Relaxed point defects in As2GaIn (F-43m)

Each is one defect in a periodic cell, named by the atoms that it adds and removes. Nearby atoms may have rearranged, and its site needn't be the most stable one. Unless it was free, the lattice is the bulk crystal's, which may come from another functional.

One As vacancy (As31Ga16In16, charge +3), relaxed in r2SCAN+rVV10:
63
Lattice="0 11.7443 0 -11.7443 0 0 0 0 11.7443" pbc="T T T"
As -5.878 5.869 0.008
As -8.749 2.996 0.073
As -3.004 8.742 0.093
In -4.43 1.462 1.467
Ga -7.31 4.433 1.499
In -1.465 4.434 1.461
In -10.282 7.313 1.466
Ga -4.443 7.299 1.503
In -7.306 10.277 1.462
Ga -9.887 1.855 1.84
Ga -1.861 9.884 1.859
As -5.98 2.934 2.941
As -8.81 5.763 2.941
As -2.94 5.975 2.941
As -5.768 8.801 2.943
As -8.754 0.082 2.986
As -11.661 2.988 2.986
As -0.094 8.741 2.998
As -3.003 11.651 3
Ga -7.306 1.49 4.436
In -1.472 1.468 4.424
Ga -10.256 4.438 4.436
In -4.397 4.394 4.397
In -7.351 7.346 4.398
Ga -1.503 7.302 4.443
Ga -4.443 10.241 4.444
In -10.277 10.271 4.421
As -8.788 2.956 5.754
As -2.943 8.801 5.769
As -11.737 0.007 5.868
As -5.859 5.884 5.856
As -0.007 5.869 5.873
As -5.878 11.737 5.873
As -2.943 2.938 5.982
As -8.807 8.802 5.982
In -10.259 1.485 7.296
Ga -4.438 1.487 7.302
In -7.324 4.418 7.327
Ga -1.497 4.435 7.309
Ga -10.256 7.308 7.305
In -4.401 7.344 7.348
Ga -7.311 10.247 7.312
In -1.464 10.28 7.304
As -0.074 2.994 8.746
As -8.75 11.673 8.749
As -2.989 0.083 8.753
As -5.749 2.956 8.788
As -2.944 5.762 8.807
As -8.788 5.993 8.787
As -11.661 8.757 8.755
As -5.982 8.801 8.807
Ga -1.84 1.854 9.888
Ga -9.89 9.907 9.89
In -7.3 1.49 10.254
In -10.257 4.442 10.253
Ga -4.437 4.44 10.257
Ga -7.307 7.309 10.256
In -1.473 7.32 10.274
In -4.425 10.273 10.274
As -5.875 0.006 11.73
As -2.991 2.985 11.66
As -11.739 5.868 11.729
As -8.759 8.755 11.662

One As vacancy (As31Ga16In16, charge -3), loosely relaxed in r2SCAN+rVV10:
63
Lattice="0 11.7443 0 -11.7443 0 0 0 0 11.7443" pbc="T T T"
As -8.763 2.95 0.036
As -2.702 3.081 0.028
As -5.855 5.859 0.014
As -2.94 8.776 0.118
As -0.331 5.479 0.396
Ga -10.419 1.579 1.296
In -4.33 1.535 1.366
In -10.389 7.223 1.385
Ga -7.351 4.397 1.477
Ga -4.324 7.265 1.531
In -7.397 10.287 1.458
Ga -1.493 10.271 1.475
In -0.169 3.416 2.446
As -8.895 0.214 2.841
As -2.705 5.845 2.79
As -5.943 2.959 2.915
As -8.762 5.84 2.924
As -5.752 8.827 2.903
As -0.112 8.807 2.923
As -2.98 11.637 2.919
In -1.508 1.691 4.182
Ga -7.404 1.545 4.327
In -4.33 4.509 4.339
Ga -10.424 4.574 4.284
Ga -1.546 7.344 4.366
In -7.337 7.421 4.389
In -10.299 10.345 4.353
Ga -4.437 10.311 4.364
As -8.896 3.031 5.655
As -2.973 8.854 5.74
As -5.936 0.046 5.826
As -0.087 0.121 5.755
As -5.883 5.904 5.872
As -0.04 5.961 5.92
As -2.978 2.955 5.981
As -8.859 8.851 5.975
In -10.299 1.524 7.274
Ga -4.438 1.508 7.305
In -7.398 4.413 7.327
Ga -1.492 4.399 7.347
Ga -7.375 10.303 7.315
In -1.455 10.316 7.3
Ga -10.307 7.379 7.367
In -4.381 7.37 7.361
As -2.974 0.132 8.761
As -5.751 2.97 8.79
As -0.113 2.952 8.813
As -2.938 5.757 8.84
As -8.865 5.991 8.84
As -11.69 8.772 8.844
As -6.019 8.821 8.799
As -8.859 11.644 8.766
In -7.338 1.487 10.197
Ga -10.306 10.249 10.235
Ga -1.545 1.503 10.272
Ga -7.348 7.334 10.281
In -4.381 10.259 10.252
Ga -4.322 4.344 10.352
In -10.391 4.49 10.397
In -1.406 7.197 10.421
As -8.864 8.776 11.623
As -5.885 0.004 11.716
As -0.039 11.693 11.654

One As vacancy (As31Ga16In16, charge +1), relaxed in r2SCAN+rVV10:
63
Lattice="0 11.7443 0 -11.7443 0 0 0 0 11.7443" pbc="T T T"
As -5.879 5.862 0.006
As -0.005 11.734 0.007
As -8.805 2.937 0.114
As -2.949 8.792 0.134
Ga -10.273 1.469 1.46
In -4.38 1.494 1.494
Ga -7.35 4.391 1.48
In -1.505 4.391 1.505
Ga -4.412 7.326 1.493
In -10.25 7.361 1.491
In -7.351 10.239 1.502
Ga -1.476 10.265 1.479
As -8.804 0.126 2.94
As -11.616 2.937 2.94
As -5.984 2.982 2.99
As -8.764 5.755 2.987
As -3.01 5.966 3.012
As -5.773 8.736 3.006
As -0.131 8.792 2.951
As -2.95 11.611 2.951
Ga -7.337 1.474 4.406
In -1.493 1.494 4.383
Ga -10.268 4.403 4.408
Ga -1.492 7.329 4.413
In -10.25 10.25 4.382
Ga -4.413 10.251 4.414
In -4.611 4.571 4.612
In -7.183 7.146 4.596
As -8.722 3.018 5.753
As -3.006 8.736 5.775
As -11.737 0.007 5.887
As -0.006 5.861 5.88
As -5.879 11.737 5.881
As -2.989 2.982 5.987
As -8.763 8.755 5.989
In -7.088 4.651 7.089
In -4.596 7.144 7.182
In -10.22 1.522 7.341
Ga -4.406 1.475 7.34
Ga -10.268 7.332 7.339
Ga -1.479 4.39 7.352
In -1.501 10.239 7.352
Ga -7.349 10.264 7.352
As -5.754 3.018 8.725
As -8.723 5.987 8.724
As -2.939 0.126 8.806
As -0.111 2.937 8.806
As -2.986 5.757 8.764
As -11.614 8.801 8.805
As -5.984 8.755 8.763
As -8.804 11.631 8.805
In -7.34 1.521 10.224
In -10.222 4.402 10.224
Ga -1.458 1.469 10.273
Ga -4.406 4.403 10.269
Ga -7.337 7.335 10.268
In -1.491 7.362 10.252
Ga -10.271 10.283 10.271
In -4.38 10.25 10.252
As -2.938 2.936 11.615
As -8.804 8.803 11.615
As -5.885 0.006 11.738
As -11.738 5.856 11.738

One As vacancy (As31Ga16In16, charge -1), relaxed in r2SCAN+rVV10:
63
Lattice="0 11.7443 0 -11.7443 0 0 0 0 11.7443" pbc="T T T"
As -5.882 5.861 0.006
As -0.004 11.736 0.007
As -8.814 2.929 0.131
As -2.944 8.797 0.114
Ga -10.275 1.464 1.482
In -4.392 1.532 1.517
Ga -7.35 4.391 1.508
In -1.483 4.414 1.484
Ga -4.4 7.339 1.496
In -10.21 7.35 1.517
In -7.326 10.258 1.485
Ga -1.474 10.267 1.477
As -8.788 0.121 2.94
As -11.619 2.952 2.939
As -0.112 8.797 2.947
As -2.945 11.63 2.947
As -2.978 5.956 2.979
As -5.783 8.762 2.978
As -5.968 3.033 3.055
As -8.711 5.772 3.053
Ga -7.367 1.501 4.437
In -1.517 1.534 4.394
Ga -10.243 4.375 4.437
Ga -1.496 7.338 4.4
In -10.21 10.227 4.394
Ga -4.402 10.245 4.401
In -4.679 4.796 4.675
In -6.954 7.066 4.67
As -8.756 2.987 5.823
As -2.981 8.76 5.782
As -11.741 0.002 5.852
As -0.005 5.861 5.883
As -5.882 11.737 5.882
As -3.056 3.035 5.969
As -8.709 8.687 5.969
In -4.674 7.067 6.96
In -7.045 4.698 7.053
In -10.249 1.493 7.337
In -1.486 10.257 7.325
Ga -4.437 1.5 7.368
Ga -1.508 4.392 7.351
Ga -10.243 7.307 7.369
Ga -7.348 10.233 7.35
As -3.052 5.774 8.713
As -5.968 8.688 8.713
As -2.937 0.123 8.789
As -0.13 2.929 8.814
As -5.82 2.984 8.761
As -8.759 5.923 8.759
As -11.621 8.807 8.79
As -8.812 11.611 8.813
Ga -4.435 4.375 10.244
Ga -7.369 7.306 10.245
In -1.514 7.351 10.212
In -4.391 10.228 10.212
In -7.336 1.492 10.251
Ga -1.479 1.465 10.277
In -10.25 4.406 10.251
Ga -10.274 10.262 10.277
As -2.938 2.952 11.62
As -8.789 8.805 11.622
As -5.852 0.002 11.742
As -11.74 5.891 11.742

One As vacancy (As31Ga16In16, charge -2, atomic moments summing to 0.6 μB), loosely relaxed in r2SCAN+rVV10:
63
Lattice="0 11.7443 0 -11.7443 0 0 0 0 11.7443" pbc="T T T"
As -8.769 2.977 0.03
As -2.705 3.069 0.036
As -5.855 5.863 0.01
As -2.938 8.79 0.116
As -0.352 5.501 0.373
Ga -10.337 1.573 1.306
In -4.336 1.526 1.373
In -10.408 7.234 1.369
Ga -7.333 4.393 1.478
Ga -4.313 7.26 1.508
In -7.388 10.272 1.459
Ga -1.496 10.273 1.491
In -0.274 3.46 2.402
As -2.706 5.836 2.8
As -8.884 0.207 2.861
As -5.939 2.955 2.919
As -8.771 5.838 2.896
As -5.742 8.809 2.904
As -0.113 8.806 2.925
As -2.985 11.634 2.921
In -1.535 1.698 4.185
Ga -7.378 1.532 4.337
In -4.337 4.503 4.347
Ga -10.337 4.561 4.304
Ga -1.539 7.343 4.36
In -7.347 7.421 4.391
In -10.311 10.342 4.359
Ga -4.435 10.302 4.371
As -0.097 0.13 5.745
As -8.882 3.006 5.666
As -2.969 8.842 5.74
As -5.927 0.033 5.838
As -5.895 5.901 5.869
As -0.045 5.93 5.895
As -2.989 2.955 5.989
As -8.863 8.854 5.973
In -10.311 1.512 7.278
Ga -4.437 1.5 7.315
In -7.388 4.413 7.343
Ga -1.497 4.383 7.348
Ga -7.372 10.298 7.32
In -1.463 10.323 7.292
Ga -10.294 7.375 7.36
In -4.386 7.367 7.357
As -2.969 0.13 8.773
As -0.113 2.947 8.812
As -5.741 2.968 8.808
As -2.936 5.759 8.831
As -8.865 5.992 8.838
As -11.692 8.786 8.831
As -6.018 8.819 8.798
As -8.861 11.645 8.765
In -7.343 1.482 10.196
Ga -10.292 10.256 10.241
Ga -1.539 1.509 10.273
Ga -7.348 7.339 10.277
In -4.388 10.262 10.251
Ga -4.313 4.366 10.358
In -10.408 4.505 10.383
In -1.421 7.226 10.396
As -8.864 8.777 11.625
As -5.894 0.004 11.719
As -0.043 11.722 11.684

One Ga vacancy (As32Ga15In16, charge -3), loosely relaxed in r2SCAN+rVV10:
63
Lattice="0 11.7443 0 -11.7443 0 0 0 0 11.7443" pbc="T T T"
As -11.72 0.023 0.004
As -5.91 5.832 0.014
As -2.961 8.78 0.108
As -9.01 2.731 0.39
Ga -7.429 4.314 1.437
Ga -1.452 10.293 1.383
In -4.397 1.477 1.467
In -1.398 4.354 1.546
In -10.266 7.347 1.467
Ga -4.425 7.318 1.452
In -7.39 10.346 1.547
As -8.879 0.327 2.783
As -11.416 2.864 2.782
As -2.924 6 2.922
As -5.743 8.82 2.921
As -0.091 8.852 2.924
As -2.892 11.653 2.926
As -5.986 2.933 2.954
As -8.81 5.757 2.954
In -1.372 1.601 4.297
In -10.145 10.373 4.297
Ga -7.369 1.394 4.37
Ga -10.347 4.373 4.369
In -4.379 4.399 4.386
In -7.345 7.366 4.385
Ga -1.445 7.371 4.374
Ga -4.373 10.298 4.374
As -8.798 2.944 5.741
As -2.926 8.818 5.741
As -11.722 0.023 5.811
As -5.872 5.872 5.871
As -0.019 5.874 5.88
As -5.87 11.724 5.882
As -2.925 2.922 5.984
As -8.823 8.82 5.983
In -10.262 1.482 7.342
Ga -4.418 1.467 7.335
Ga -10.275 7.325 7.335
In -4.387 7.356 7.338
In -1.443 10.301 7.302
In -7.353 4.391 7.357
Ga -1.469 4.382 7.365
Ga -7.36 10.273 7.366
As -2.946 0.11 8.773
As -5.784 2.906 8.836
As -0.108 2.931 8.84
As -2.955 5.744 8.815
As -8.838 5.958 8.837
As -11.633 8.797 8.771
As -5.998 8.787 8.817
As -8.812 11.636 8.838
Ga -1.454 1.389 10.285
Ga -4.409 4.374 10.291
Ga -7.37 7.334 10.292
In -1.472 7.349 10.253
Ga -10.353 10.29 10.284
In -4.394 10.27 10.255
In -7.449 1.562 10.384
In -10.181 4.293 10.386
As -2.903 2.935 11.634
As -8.808 8.842 11.634
As -0.002 5.865 11.726
As -5.879 11.741 11.725

One Ga vacancy (As32Ga15In16, charge -2, atomic moments summing to 0.6 μB), relaxed in r2SCAN+rVV10:
63
Lattice="0 11.7443 0 -11.7443 0 0 0 0 11.7443" pbc="T T T"
As -11.703 0.041 0.027
As -5.917 5.827 0.015
As -2.966 8.777 0.112
As -9.029 2.714 0.417
Ga -7.437 4.306 1.424
Ga -4.432 7.312 1.435
Ga -1.445 10.299 1.359
In -4.387 1.484 1.478
In -1.393 4.351 1.498
In -10.259 7.357 1.478
In -7.393 10.35 1.498
As -8.869 0.303 2.823
As -11.44 2.874 2.823
As -5.985 2.945 2.948
As -8.798 5.759 2.948
As -2.912 5.993 2.914
As -5.751 8.831 2.914
As -0.102 8.859 2.913
As -2.884 11.642 2.914
In -1.383 1.568 4.312
In -10.176 10.361 4.312
Ga -7.367 1.433 4.375
Ga -10.31 4.377 4.375
In -4.371 4.399 4.385
In -7.343 7.372 4.385
Ga -1.437 7.37 4.366
Ga -4.374 10.307 4.365
As -2.927 8.817 5.73
As -11.722 0.021 5.83
As -8.79 2.953 5.761
As -5.864 5.88 5.869
As -0.014 5.864 5.87
As -5.879 11.729 5.87
As -2.921 2.921 5.986
As -8.822 8.822 5.985
In -10.259 1.484 7.35
Ga -4.426 1.467 7.33
Ga -10.275 7.317 7.33
In -4.381 7.362 7.343
In -1.451 10.291 7.306
In -7.339 4.404 7.369
Ga -1.457 4.375 7.364
Ga -7.368 10.285 7.364
As -2.954 0.111 8.767
As -5.781 2.907 8.841
As -2.949 5.733 8.818
As -8.837 5.962 8.84
As -11.632 8.788 8.767
As -6.01 8.793 8.818
As -0.108 2.919 8.854
As -8.824 11.635 8.854
Ga -1.447 1.364 10.288
Ga -4.409 4.37 10.297
Ga -7.374 7.334 10.297
In -1.47 7.341 10.25
Ga -10.379 10.297 10.288
In -4.402 10.274 10.25
In -7.469 1.578 10.375
In -10.166 4.274 10.375
As -2.896 2.919 11.624
As -8.825 8.847 11.624
As -5.881 0.026 11.726
As -11.718 5.862 11.726

One In vacancy (As32Ga16In15, charge -3), loosely relaxed in r2SCAN+rVV10:
63
Lattice="0 11.7443 0 -11.7443 0 0 0 0 11.7443" pbc="T T T"
As -0.016 11.729 0.019
As -8.809 2.939 0.107
As -2.946 8.8 0.085
Ga -10.273 1.472 1.469
In -4.373 1.479 1.494
Ga -7.33 4.415 1.459
In -1.47 4.409 1.463
Ga -4.404 7.341 1.466
In -10.266 7.372 1.494
Ga -1.501 10.245 1.488
In -7.336 10.274 1.463
As -8.816 0.11 2.94
As -11.634 2.93 2.94
As -2.951 5.967 2.938
As -5.777 8.794 2.939
As -5.983 2.953 2.958
As -8.791 5.763 2.958
As -0.168 8.777 2.983
As -2.969 11.578 2.984
Ga -7.336 1.464 4.411
In -1.49 1.462 4.406
Ga -10.281 4.41 4.411
In -10.287 10.257 4.406
In -4.502 4.509 4.504
In -7.237 7.246 4.505
Ga -1.609 7.379 4.51
Ga -4.364 10.137 4.511
As -8.775 2.97 5.765
As -0.032 5.858 5.887
As -5.886 11.714 5.886
As -0.034 11.714 5.913
As -2.956 2.941 5.977
As -3.245 8.5 6.029
As -8.806 8.791 5.976
As -5.51 6.236 6.134
In -7.187 4.558 7.187
In -10.258 1.488 7.345
Ga -4.402 1.462 7.346
Ga -10.284 7.344 7.344
In -1.602 10.143 7.264
Ga -1.549 4.433 7.42
Ga -7.313 10.198 7.418
As -3.109 5.936 8.572
As -5.809 8.639 8.571
As -2.935 0.087 8.804
As -0.121 2.933 8.821
As -5.749 2.981 8.77
As -8.765 5.996 8.768
As -11.659 8.81 8.803
As -8.812 11.625 8.822
In -7.321 1.507 10.235
In -10.241 4.426 10.234
Ga -4.308 4.481 10.173
In -1.556 7.27 10.177
Ga -7.266 7.437 10.169
In -4.476 10.19 10.178
Ga -1.481 1.452 10.267
Ga -10.294 10.265 10.267
As -2.935 2.945 11.61
As -8.799 8.81 11.609
As -5.851 0.008 11.724
As -11.738 5.896 11.724
As -5.863 5.883 11.707

One In vacancy (As32Ga16In15, charge -2, atomic moments summing to 0.6 μB), relaxed in r2SCAN+rVV10:
63
Lattice="0 11.7443 0 -11.7443 0 0 0 0 11.7443" pbc="T T T"
As -0.02 11.726 0.017
As -8.796 2.95 0.127
As -2.96 8.785 0.071
Ga -10.271 1.476 1.474
In -4.376 1.482 1.496
Ga -7.313 4.432 1.476
In -1.468 4.407 1.457
Ga -4.416 7.33 1.456
In -10.264 7.37 1.497
Ga -1.506 10.238 1.477
In -7.338 10.278 1.458
As -8.804 0.119 2.944
As -11.627 2.942 2.945
As -2.935 5.989 2.929
As -5.756 8.811 2.929
As -5.974 2.971 2.982
As -8.774 5.772 2.982
As -0.163 8.78 2.968
As -2.965 11.583 2.967
Ga -7.326 1.469 4.427
In -1.482 1.457 4.397
Ga -10.277 4.42 4.428
In -10.288 10.264 4.397
In -4.411 4.496 4.498
In -7.249 7.335 4.498
Ga -1.591 7.396 4.502
Ga -4.35 10.156 4.501
As -8.762 2.984 5.775
As -0.044 5.856 5.889
As -5.889 11.703 5.888
As -0.034 11.712 5.907
As -2.937 2.926 5.996
As -3.241 8.505 5.991
As -8.82 8.808 5.996
As -5.543 6.202 6.093
In -7.194 4.551 7.241
In -10.259 1.486 7.343
Ga -4.414 1.454 7.341
Ga -10.292 7.331 7.341
In -1.606 10.139 7.252
Ga -1.548 4.434 7.434
Ga -7.312 10.198 7.433
As -3.138 5.908 8.577
As -5.839 8.608 8.577
As -2.942 0.077 8.789
As -0.121 2.929 8.824
As -5.748 2.969 8.779
As -8.777 5.997 8.779
As -11.668 8.803 8.789
As -8.817 11.625 8.824
In -7.328 1.502 10.245
In -10.244 4.418 10.245
Ga -4.316 4.46 10.183
In -1.568 7.28 10.159
Ga -7.287 7.43 10.183
In -4.467 10.177 10.159
Ga -1.483 1.444 10.263
Ga -10.301 10.263 10.263
As -2.935 2.935 11.613
As -8.811 8.811 11.614
As -5.867 5.879 11.696
As -0.003 5.899 11.715
As -5.846 11.743 11.715

One interstitial As atom (As33Ga16In16, charge +1), loosely relaxed in r2SCAN+rVV10:
65
Lattice="0 11.7443 0 -11.7443 0 0 0 0 11.7443" pbc="T T T"
As -0.025 11.72 0.023
As -8.869 2.851 0.087
As -2.968 8.771 0.213
As -4.988 5.37 1.264
Ga -10.322 1.438 1.5
In -4.361 1.5 1.471
In -1.459 4.433 1.468
In -10.283 7.381 1.488
In -7.328 10.342 1.458
Ga -1.483 10.27 1.515
Ga -7.53 4.276 1.557
Ga -4.289 7.591 1.936
As -8.793 0.149 2.941
As -11.637 2.945 2.932
As -5.956 2.931 2.987
As -8.843 5.781 2.961
As -0.08 8.849 2.973
As -2.936 11.648 2.959
As -2.729 6.035 3.121
As -5.831 8.97 3.104
Ga -7.36 1.486 4.447
In -1.439 1.47 4.405
Ga -10.29 4.392 4.414
In -4.3 4.397 4.446
In -7.362 7.343 4.44
In -10.204 10.29 4.413
Ga -1.319 7.415 4.543
Ga -4.372 10.344 4.481
As -8.825 2.949 5.767
As -2.9 8.842 5.786
As -11.715 5.856 5.933
As -5.834 5.877 5.856
As -11.713 11.739 5.88
As -5.88 11.736 5.892
As -2.901 2.886 6.025
As -8.826 8.79 6.032
Ga -4.371 1.367 7.305
In -7.332 4.411 7.308
In -4.378 7.367 7.334
In -10.266 1.482 7.364
Ga -1.463 4.375 7.373
Ga -10.318 7.344 7.369
Ga -7.363 10.274 7.359
In -1.431 10.279 7.378
As -5.78 2.794 8.648
As -8.839 5.988 8.747
As -2.916 0.085 8.83
As -0.119 2.917 8.832
As -2.95 5.748 8.798
As -5.966 8.827 8.801
As -8.837 11.605 8.823
As -11.659 8.782 8.863
Ga -4.381 4.18 10.037
In -7.337 1.446 10.234
In -10.262 4.399 10.245
Ga -7.492 7.468 10.155
Ga -1.466 1.443 10.293
In -1.521 7.322 10.322
In -4.366 10.24 10.304
Ga -10.304 10.27 10.296
As -6.34 5.452 11.096
As -2.913 2.946 11.605
As -5.83 0.03 11.731
As -11.709 5.882 11.742
As -8.814 8.851 11.662

One interstitial As atom (As33Ga16In16, charge -1), loosely relaxed in r2SCAN+rVV10:
65
Lattice="0 11.7443 0 -11.7443 0 0 0 0 11.7443" pbc="T T T"
As -5.838 0.009 0.025
As -0.008 5.866 0.027
As -0.01 11.729 0.039
As -8.767 2.955 0.185
As -3.005 8.723 0.239
As -5.267 5.307 1.061
Ga -10.281 1.474 1.491
In -4.418 1.547 1.517
In -1.561 4.426 1.466
In -10.292 7.367 1.498
Ga -1.507 10.243 1.5
In -7.352 10.279 1.455
Ga -7.389 4.344 1.727
Ga -4.355 7.375 1.899
As -8.821 0.097 2.949
As -11.665 2.949 2.906
As -2.942 11.651 2.941
As -8.864 5.792 3.008
As -0.127 8.809 2.981
As -6.041 2.818 3.129
As -5.814 8.904 3.067
As -2.783 5.982 3.173
In -1.448 1.457 4.399
Ga -10.295 4.378 4.388
In -10.264 10.253 4.413
Ga -4.386 10.317 4.447
Ga -7.375 1.372 4.497
In -4.361 4.334 4.472
Ga -1.358 7.336 4.549
In -7.367 7.351 4.47
As -8.855 2.901 5.752
As -2.913 8.825 5.776
As -11.65 5.848 5.899
As -5.843 5.873 5.898
As -11.729 11.733 5.9
As -5.859 11.717 5.906
As -2.889 2.868 6.046
As -8.844 8.811 6.045
Ga -1.336 4.343 7.3
In -7.376 4.386 7.298
Ga -7.377 10.326 7.328
Ga -4.381 1.375 7.358
In -10.273 1.467 7.4
Ga -10.311 7.334 7.389
In -4.383 7.381 7.38
In -1.471 10.272 7.384
As -2.774 5.733 8.642
As -5.799 2.837 8.686
As -6.057 8.891 8.729
As -8.883 5.937 8.763
As -2.946 0.055 8.88
As -0.113 2.886 8.874
As -11.665 8.788 8.864
As -8.815 11.632 8.858
Ga -4.363 4.351 9.907
Ga -7.479 7.387 10.1
Ga -1.512 1.444 10.347
In -7.332 1.484 10.309
In -10.267 4.367 10.318
In -1.54 7.315 10.316
In -4.425 10.176 10.317
Ga -10.301 10.267 10.302
As -5.371 6.408 10.702
As -3.012 2.982 11.568
As -8.82 8.793 11.622

One interstitial As atom (As33Ga16In16, charge +2, atomic moments summing to 0.5 μB), loosely relaxed in r2SCAN+rVV10:
65
Lattice="0 11.7443 0 -11.7443 0 0 0 0 11.7443" pbc="T T T"
As -0.022 11.721 0.014
As -8.865 2.879 0.097
As -2.953 8.79 0.13
In -4.234 1.373 1.349
Ga -7.369 4.373 1.313
In -10.373 7.51 1.346
Ga -10.308 1.434 1.491
In -1.445 4.402 1.475
Ga -4.419 7.323 1.458
In -7.339 10.296 1.473
Ga -1.492 10.251 1.485
As -8.831 0.09 2.935
As -5.942 2.8 2.888
As -11.652 2.91 2.937
As -8.947 5.801 2.887
As -2.911 6.01 2.904
As -5.731 8.831 2.904
As -0.142 8.812 2.969
As -2.931 11.602 2.969
As -7.074 4.675 4.121
Ga -7.363 1.377 4.43
In -1.473 1.461 4.409
Ga -10.367 4.378 4.432
In -4.188 4.355 4.399
Ga -1.475 7.325 4.419
In -7.39 7.558 4.398
In -10.283 10.272 4.407
Ga -4.418 10.269 4.419
As -2.915 8.829 5.734
As -8.807 2.935 5.771
As -11.741 0.003 5.879
As -5.827 5.917 5.903
As -0.046 5.859 5.907
As -5.885 11.697 5.906
As -2.917 2.866 6.058
As -8.878 8.829 6.058
Ga -4.427 1.423 7.372
In -10.277 1.468 7.364
In -7.34 4.399 7.424
Ga -1.479 4.376 7.376
Ga -10.318 7.315 7.371
In -4.285 7.459 7.438
Ga -7.368 10.266 7.377
In -1.462 10.278 7.357
As -2.937 0.101 8.819
As -5.745 2.916 8.823
As -0.118 2.925 8.817
As -2.947 5.737 8.821
As -8.825 5.996 8.821
As -11.64 8.803 8.82
As -6.006 8.798 8.821
As -8.819 11.627 8.817
In -7.362 1.474 10.253
Ga -1.459 1.451 10.266
In -10.268 4.382 10.251
Ga -4.41 4.385 10.272
Ga -7.358 7.332 10.269
In -1.492 7.352 10.27
Ga -10.291 10.284 10.265
In -4.39 10.253 10.271
As -2.887 2.972 11.595
As -8.771 8.855 11.593
As -5.873 0.007 11.724
As -11.737 5.869 11.723
As -5.873 5.87 11.718

One interstitial Ga atom (As32Ga17In16, charge +3), relaxed in r2SCAN+rVV10:
65
Lattice="0 11.7443 0 -11.7443 0 0 0 0 11.7443" pbc="T T T"
As -5.81 0.089 0.039
As -11.66 5.938 0.037
As -8.853 2.884 0.062
As -2.924 8.814 0.084
Ga -7.377 4.368 1.308
Ga -10.304 1.438 1.432
In -4.213 1.501 1.442
In -1.432 4.436 1.423
Ga -4.39 7.346 1.398
In -10.265 7.549 1.442
In -7.306 10.308 1.421
Ga -1.481 10.271 1.454
As -5.71 8.831 2.849
As -8.841 0.072 2.872
As -11.67 2.898 2.873
As -6.037 2.943 2.934
As -8.819 5.715 2.913
As -2.911 6.024 2.853
As -0.134 8.853 2.972
As -2.905 11.621 2.964
Ga -7.371 1.316 4.361
In -1.454 1.473 4.406
Ga -10.428 4.369 4.359
In -4.213 4.427 4.387
Ga -1.473 7.329 4.37
In -7.312 7.526 4.371
In -10.26 10.289 4.411
Ga -4.412 10.274 4.371
Ga -7.274 4.499 4.452
As -8.815 2.925 5.695
As -2.91 8.835 5.696
As -11.67 0.071 5.889
As -5.821 5.917 5.884
As -0.042 5.865 5.862
As -5.877 11.7 5.865
As -2.93 2.895 6.004
As -8.841 8.802 6
Ga -4.412 1.436 7.318
Ga -1.49 4.396 7.33
Ga -10.304 7.324 7.315
Ga -7.35 10.253 7.328
In -1.442 10.296 7.31
In -4.269 7.494 7.441
In -10.282 1.477 7.505
In -7.321 4.411 7.481
As -2.932 0.112 8.77
As -5.726 2.896 8.801
As -0.143 2.991 8.84
As -2.916 5.758 8.81
As -8.839 6.012 8.797
As -11.626 8.805 8.767
As -5.992 8.842 8.824
As -8.767 11.603 8.827
Ga -1.481 1.449 10.246
Ga -4.411 4.415 10.236
Ga -7.329 7.33 10.238
Ga -10.293 10.261 10.244
In -7.324 1.467 10.267
In -10.265 4.426 10.276
In -1.434 7.357 10.267
In -4.38 10.315 10.28
As -2.892 3.004 11.566
As -8.742 8.85 11.567
As -5.869 5.872 11.699
As -0.021 11.721 11.714

One interstitial Ga atom (As32Ga17In16, charge +1), relaxed in r2SCAN+rVV10:
65
Lattice="0 11.7443 0 -11.7443 0 0 0 0 11.7443" pbc="T T T"
As -0.001 5.872 0
As -0.078 0.083 0.075
As -8.81 2.934 0.121
As -5.783 5.783 0.082
As -2.935 8.808 0.12
Ga -10.275 1.492 1.496
In -4.394 1.479 1.475
Ga -7.354 4.368 1.5
In -1.471 4.398 1.47
In -10.274 7.339 1.481
Ga -4.374 7.337 1.492
In -7.328 10.284 1.477
Ga -1.496 10.262 1.496
As -8.804 0.116 2.933
As -11.634 2.935 2.932
As -5.985 2.93 2.941
As -8.808 5.749 2.935
As -2.935 5.977 2.932
As -5.749 8.808 2.93
As -0.119 8.806 2.934
As -2.937 11.633 2.934
Ga -7.35 1.487 4.379
In -1.475 1.478 4.391
Ga -10.273 4.371 4.371
In -4.393 4.393 4.392
In -7.338 7.34 4.379
Ga -1.499 7.339 4.37
In -10.277 10.277 4.382
Ga -4.374 10.263 4.371
As -8.804 2.935 5.748
As -2.934 8.809 5.749
As -5.796 0.067 5.8
As -0.082 5.788 5.78
As -11.74 0.008 5.864
As -5.865 5.874 5.86
As -2.936 2.932 5.983
As -8.813 8.801 5.983
Ga -10.399 7.214 7.216
Ga -7.228 10.387 7.226
In -10.273 1.487 7.337
Ga -4.375 1.492 7.349
In -7.328 4.39 7.326
In -4.384 7.338 7.335
In -1.479 10.284 7.327
Ga -1.498 4.373 7.352
As -2.932 0.118 8.805
As -5.75 2.935 8.803
As -0.119 2.936 8.806
As -2.935 5.751 8.806
As -8.806 5.978 8.806
As -11.631 8.806 8.805
Ga -8.816 8.775 8.822
As -5.984 8.8 8.812
As -8.811 11.628 8.811
In -7.34 1.489 10.273
Ga -1.497 1.498 10.273
In -10.277 4.389 10.278
Ga -4.373 4.373 10.271
In -1.483 7.34 10.274
In -4.384 10.278 10.276
Ga -7.216 7.21 10.4
Ga -10.392 10.388 10.393
As -2.935 2.936 11.635
As -8.804 8.804 11.632
As -5.866 0.009 11.739
